Relaxed crystal structures

TiNi2 (Fd-3m), relaxed in r2SCAN:
{"group": "Fd-3m", "origin": 2, "cell": {"a": 6.648}, "sites": [["Ti", "8a", 0.125, 0.125, 0.125], ["Ni", "16d", 0.5, 0.5, 0.5]]}

TiNi2 (Fd-3m), relaxed in PBEsol:
{"group": "Fd-3m", "origin": 2, "cell": {"a": 6.619}, "sites": [["Ti", "8a", 0.125, 0.125, 0.125], ["Ni", "16d", 0.5, 0.5, 0.5]]}

Ni3As2 (Ibam), relaxed in r2SCAN:
{"group": "Ibam", "cell": {"a": 5.825, "b": 9.691, "c": 4.678}, "sites": [["Ni", "4a", 0, 0, 0.25], ["Ni", "8j", 0.1343, 0.3936, 0], ["As", "8j", 0.2428, 0.1492, 0]]}

Ca3Ni8Pt (R-3m), relaxed in PBEsol:
{"group": "R-3m", "cell": {"a": 4.938, "c": 24.455}, "sites": [["Ca", "3a", 0, 0, 0], ["Ca", "6c", 0, 0, 0.1389], ["Ni", "6c", 0, 0, 0.3327], ["Ni", "18h", 0.1663, 0.8337, 0.2549], ["Pt", "3b", 0, 0, 0.5]]}

Ni3As2 (P-4m2), relaxed in r2SCAN:
{"group": "P-4m2", "cell": {"a": 3.419, "c": 5.855}, "sites": [["Ni", "1a", 0, 0, 0], ["Ni", "2g", 0, 0.5, 0.6553], ["As", "2g", 0, 0.5, 0.2591]]}

Ni4InSb (P-6m2), relaxed in r2SCAN:
{"group": "P-6m2", "cell": {"a": 4.249, "c": 5.217}, "sites": [["Ni", "2g", 0, 0, 0.2512], ["Ni", "1e", "2/3", "1/3", 0], ["Ni", "1d", "1/3", "2/3", 0.5], ["In", "1c", "1/3", "2/3", 0], ["Sb", "1f", "2/3", "1/3", 0.5]]}

Ni5SnAs2 (Cmcm), relaxed in r2SCAN:
{"group": "Cmcm", "cell": {"a": 12.216, "b": 6.707, "c": 5.082}, "sites": [["Ni", "4a", 0, 0, 0], ["Ni", "8e", 0.3293, 0, 0], ["Ni", "8g", 0.3295, 0.6604, 0.25], ["Sn", "4c", 0, 0.3683, 0.25], ["As", "8g", 0.3458, 0.3165, 0.25]]}
